Relaxed crystal structures

Ca2Bi2O5 (P-1), relaxed in r2SCAN:
{"group": "P-1", "cell": {"a": 10.112, "b": 10.165, "c": 10.524, "alpha": 107.45, "beta": 116.87, "gamma": 93.32}, "sites": [["Ca", "2i", 0.0232, 0.4407, 0.3368], ["Ca", "2i", 0.071, 0.6709, 0.161], ["Ca", "2i", 0.1552, 0.9101, 0.9771], ["Ca", "2i", 0.2992, 0.2841, 0.1855], ["Ca", "2i", 0.3947, 0.653, 0.4848], ["Ca", "2i", 0.3993, 0.8426, 0.8538], ["Bi", "2i", 0.0727, 0.8116, 0.5341], ["Bi", "2i", 0.189, 0.0734, 0.3326], ["Bi", "2i", 0.2507, 0.1655, 0.8215], ["Bi", "2i", 0.2926, 0.5572, 0.0138], ["Bi", "2i", 0.3484, 0.4248, 0.6478], ["Bi", "2i", 0.4793, 0.9305, 0.3051], ["O", "2i", 0.0248, 0.0636, 0.7223], ["O", "2i", 0.0722, 0.5858, 0.9231], ["O", "2i", 0.1029, 0.1203, 0.1382], ["O", "2i", 0.12, 0.4239, 0.5786], ["O", "2i", 0.1362, 0.769, 0.7366], ["O", "2i", 0.152, 0.6708, 0.4081], ["O", "2i", 0.1949, 0.3403, 0.9668], ["O", "2i", 0.2228, 0.8829, 0.22], ["O", "2i", 0.3015, 0.959, 0.6773], ["O", "2i", 0.3254, 0.4049, 0.4339], ["O", "2i", 0.3315, 0.0897, 0.9968], ["O", "2i", 0.3251, 0.606, 0.232], ["O", "2i", 0.3991, 0.8324, 0.0724], ["O", "2i", 0.4286, 0.1331, 0.3409], ["O", "2i", 0.441, 0.638, 0.7257]]}
